Relaxed surfaces of YNi2 (P6/mmm)

Miller indices refer to the conventional cell with roughly a = 4.0 Å, c = 3.6 Å. A slab's termination, or an adsorbate's site, needn't be the most stable one. Unless it was free, the lattice is the bulk crystal's, which may come from another functional.

A (10-11) slab (20 Ni and 10 Y atoms), relaxed in r2SCAN:
30
Lattice="3.9396 0 0 0 10.2281 0 0 0 26.3133" pbc="T T F"
Ni 0 3.013 7.868
Ni 1.97 8.127 7.868
Y 1.97 5.11 8.165
Y 0 10.224 8.165
Ni 1.97 2.175 8.534
Ni 0 7.289 8.534
Ni 1.97 0.622 10.185
Ni 0 5.736 10.185
Y 0 2.83 10.587
Y 1.97 7.944 10.587
Ni 1.97 5.006 11.051
Ni 0 10.12 11.051
Ni 1.97 3.498 12.74
Ni 0 8.612 12.74
Y 1.97 0.562 13.157
Y 0 5.676 13.157
Ni 0 2.739 13.573
Ni 1.97 7.853 13.573
Ni 0 1.232 15.263
Ni 1.97 6.346 15.263
Y 1.97 3.408 15.727
Y 0 8.522 15.727
Ni 1.97 0.501 16.128
Ni 0 5.615 16.128
Ni 0 4.062 17.78
Ni 1.97 9.177 17.78
Y 0 1.127 18.149
Y 1.97 6.241 18.149
Ni 1.97 3.225 18.446
Ni 0 8.339 18.446

A (0001) slab (8 Ni and 4 Y atoms, net moment 0.9 μB), relaxed in r2SCAN with the first 6 atoms held:
12
Lattice="3.9396 0 0 -1.9698 3.4118 0 0 0 28.6336" pbc="T T F"
Ni 1.97 1.137 11.46
Ni 0 2.275 11.46
Y 0 0 13.364
Ni 1.97 1.137 15.269
Ni 0 2.275 15.269
Y 0 0 17.174
Ni 1.97 1.137 7.685
Ni 0 2.275 7.685
Y 0 0 9.509
Ni 1.97 1.137 19.173
Ni 0 2.275 19.173
Y 0 0 20.779

A (11-22) slab (32 Ni and 16 Y atoms), relaxed in r2SCAN:
48
Lattice="6.8236 0 0 0 10.9605 0 0 0 24.8851" pbc="T T F"
Y 0 0.035 7.834
Y 0 5.515 7.834
Ni 1.109 2.834 7.858
Ni 5.715 2.834 7.858
Ni 1.109 8.314 7.858
Ni 5.715 8.314 7.858
Ni 2.288 1.301 9.018
Ni 4.535 1.301 9.018
Y 3.412 4.056 9.048
Ni 2.288 6.781 9.018
Ni 4.535 6.781 9.018
Y 3.412 9.536 9.048
Y 0 2.65 10.372
Ni 1.145 5.381 10.407
Ni 5.678 5.381 10.407
Y 0 8.131 10.372
Ni 1.145 10.861 10.407
Ni 5.678 10.861 10.407
Y 3.412 1.23 11.728
Y 3.412 6.71 11.728
Ni 2.282 3.965 11.76
Ni 4.541 3.965 11.76
Ni 2.282 9.445 11.76
Ni 4.541 9.445 11.76
Ni 1.129 2.564 13.125
Ni 5.694 2.564 13.125
Ni 1.129 8.044 13.125
Ni 5.694 8.044 13.125
Y 0 5.299 13.157
Y 0 10.779 13.157
Ni 2.266 1.148 14.478
Ni 4.557 1.148 14.478
Y 3.412 3.878 14.513
Ni 2.266 6.628 14.478
Ni 4.557 6.628 14.478
Y 3.412 9.359 14.513
Y 0 2.473 15.837
Y 0 7.953 15.837
Ni 1.123 5.228 15.867
Ni 5.7 5.228 15.867
Ni 1.123 10.708 15.867
Ni 5.7 10.708 15.867
Ni 2.303 3.695 17.027
Ni 4.521 3.695 17.027
Ni 2.303 9.175 17.027
Ni 4.521 9.175 17.027
Y 3.412 1.013 17.051
Y 3.412 6.494 17.051

A (10-12) slab (28 Ni and 14 Y atoms, net moment 0.5 μB), relaxed in r2SCAN:
42
Lattice="3.9396 0 0 0 15.63 0 0 0 26.9421" pbc="T T F"
Y 0 2.041 7.894
Ni 0 4.828 8.442
Ni 0 12.594 8.378
Ni 1.97 3.768 8.809
Ni 1.97 11.627 8.847
Y 1.97 6.691 9.388
Y 1.97 14.385 9.456
Ni 1.97 1.702 9.806
Ni 1.97 9.611 9.875
Ni 0 0.723 10.385
Ni 0 8.617 10.368
Y 0 11.544 10.942
Y 0 3.721 10.971
Ni 0 6.629 11.496
Ni 0 14.442 11.616
Ni 1.97 5.637 12.091
Ni 1.97 13.459 12.178
Y 1.97 8.588 12.542
Y 1.97 0.724 12.663
Ni 1.97 3.65 13.198
Ni 1.97 11.461 13.212
Ni 0 2.656 13.744
Ni 0 10.476 13.73
Y 0 5.583 14.28
Y 0 13.349 14.4
Ni 0 8.477 14.764
Ni 0 0.669 14.851
Ni 1.97 7.495 15.326
Ni 1.97 15.308 15.446
Y 1.97 2.585 15.971
Y 1.97 10.393 16
Ni 1.97 5.584 16.557
Ni 1.97 13.32 16.574
Ni 0 4.605 17.136
Ni 0 12.326 17.067
Y 0 7.551 17.486
Y 0 15.246 17.554
Ni 0 2.539 18.133
Ni 0 10.309 18.095
Ni 1.97 1.479 18.5
Ni 1.97 9.342 18.564
Y 1.97 4.266 19.048
